Relaxed surfaces of GaNaK2H2F4 (I4/mmm)

Miller indices refer to the conventional cell with roughly a = 6.0 Å, c = 7.7 Å. A slab's termination, or an adsorbate's site, needn't be the most stable one. Unless it was free, the lattice is the bulk crystal's, which may come from another functional.

A (110) slab (12 F, 3 Ga, 6 H, 6 K and 3 Na atoms), relaxed in r2SCAN+rVV10 with the first 10 atoms held:
30
Lattice="5.6471 0 0 -0.6355 5.6113 0 0 0 26.1793" pbc="T T F"
F 2.506 2.806 11.992
K 2.824 0 12.082
K -0.318 2.806 12.082
F 0 0 12.171
Ga 0 0 14.187
H 1.059 1.186 14.187
F 4.143 1.343 14.187
Na 2.506 2.806 14.187
F 0.868 4.268 14.187
H 3.953 4.426 14.187
F 0 0 7.75
K 2.824 0 7.984
K -0.318 2.806 7.984
F 2.506 2.806 7.955
Na 0 0 9.94
F 4.008 1.464 9.99
H 1.447 1.62 9.983
Ga 2.506 2.806 9.971
H 3.565 3.991 9.983
F 1.003 4.148 9.99
F 0 0 16.197
K 2.824 0 16.263
K -0.318 2.806 16.263
F 2.506 2.806 16.426
F 4 1.471 18.114
F 1.012 4.14 18.114
Ga 2.506 2.806 18.349
Na 0 0 18.449
H 1.534 1.718 18.906
H 3.478 3.894 18.906

A (112) slab (16 F, 4 Ga, 8 H, 8 K and 4 Na atoms), relaxed in r2SCAN+rVV10:
40
Lattice="5.6471 0 0 0 8.4236 0 0 0 26.9021" pbc="T T F"
H 3.964 4.212 7.878
F 1.142 0 8.167
Na 3.084 0 9.069
Ga 3.224 4.212 9.244
K 0.308 1.981 9.271
K 0.308 6.443 9.271
F 3.233 2.214 9.448
F 3.233 6.209 9.448
H 1.727 4.212 9.762
F 4.778 0 10.709
F 4.483 4.212 10.657
H 1.754 0 10.978
F 0.619 2.033 12.045
Na 0.65 4.212 11.952
F 0.619 6.39 12.045
Ga 0.622 0 12.075
K 3.465 2.009 12.101
K 3.465 6.414 12.101
H 5.187 0 13.236
F 2.333 4.212 13.368
F 2.079 0 13.534
H 4.873 4.212 13.666
K 0.947 2.202 14.801
Ga 3.79 4.212 14.827
K 0.947 6.221 14.801
F 3.793 2.179 14.857
F 3.793 6.245 14.857
Na 3.762 0 14.95
H 2.658 4.212 15.924
F 5.577 0 16.245
F 5.281 4.212 16.193
H 2.685 0 17.14
F 1.179 1.997 17.454
F 1.179 6.426 17.454
K 4.104 2.231 17.631
K 4.104 6.193 17.631
Ga 1.188 0 17.658
Na 1.328 4.212 17.833
F 3.27 4.212 18.735
H 0.448 0 19.024

A (111) slab (24 F, 6 Ga, 12 H, 12 K and 6 Na atoms), relaxed in r2SCAN+rVV10:
60
Lattice="8.4236 0 0 4.2118 8.6222 0 0 0 26.5853" pbc="T T F"
H 8.321 5.516 7.469
K 2.172 0.843 8.033
F 3.983 2.539 8.71
Ga 8.421 6.504 8.658
F 6.327 6.72 8.706
Na 4.132 6.536 8.785
F 8.563 2.297 8.887
F 10.398 6.288 8.911
H 8.536 8.054 8.86
K 6.244 3.712 9.495
H 4.182 8.488 9.72
K 2.099 3.837 9.81
F 8.249 5.629 10.33
Na 4.275 1.217 10.441
Ga 8.415 1.234 10.55
F 2.049 1.114 10.602
F 4.267 5.401 10.615
F 6.443 1.295 10.662
H 8.519 2.574 11.415
K 6.251 7.159 11.474
K 10.584 7.201 11.49
H 4.154 3.063 11.737
F 4.242 0.051 12.34
F 8.416 0.173 12.289
Na 8.397 4.521 12.333
Ga 4.222 4.493 12.422
F 6.222 4.462 12.389
F 10.601 4.581 12.385
H 4.24 5.916 13.132
K 2.101 1.825 13.271
K 6.323 1.85 13.314
H 8.395 6.382 13.453
F 4.182 3.624 14.245
F 10.458 7.716 14.2
F 6.414 7.835 14.197
Ga 8.413 7.804 14.163
F 8.431 3.502 14.296
Na 4.238 7.776 14.252
H 4.269 0.612 14.848
K 6.384 5.139 15.112
K 10.475 5.096 15.096
H 8.328 1.101 15.17
F 1.981 2.38 15.924
Ga 8.432 2.441 16.036
F 6.375 2.561 15.983
F 8.368 6.896 15.97
Na 4.149 2.458 16.144
F 4.387 6.668 16.255
K 10.537 8.46 16.775
H 8.453 3.809 16.865
K 6.391 8.586 17.09
F 8.284 1.378 17.698
H 4.1 4.243 17.725
F 10.661 6.009 17.674
Na 8.504 5.761 17.8
F 4.441 1.136 17.876
F 6.309 5.577 17.879
Ga 4.215 5.794 17.927
K 6.251 2.831 18.552
H 4.314 6.781 19.116

A (001) slab (12 F, 3 Ga, 6 H, 6 K and 3 Na atoms), relaxed in r2SCAN+rVV10:
30
Lattice="5.9564 0 0 0 5.9564 0 0 0 26.8452" pbc="T T F"
H 2.978 2.978 8.001
K 0 2.978 8.1
Ga 2.978 2.978 9.603
Na 0 0 9.732
F 1.495 1.587 9.655
F 4.461 1.587 9.655
F 1.495 4.369 9.655
F 4.461 4.369 9.655
H 2.978 2.978 11.199
K 2.978 0 11.446
K 0 2.978 11.601
H 0 0 11.838
Ga 0 0 13.423
F 1.423 1.425 13.423
F 4.534 1.425 13.423
Na 2.978 2.978 13.423
F 1.423 4.532 13.423
F 4.534 4.532 13.423
H 0 0 15.008
K 0 2.978 15.244
K 2.978 0 15.4
H 2.978 2.978 15.646
Na 0 0 17.113
F 1.495 1.587 17.19
F 4.461 1.587 17.19
Ga 2.978 2.978 17.243
F 1.495 4.369 17.19
F 4.461 4.369 17.19
K 0 2.978 18.745
H 2.978 2.978 18.844
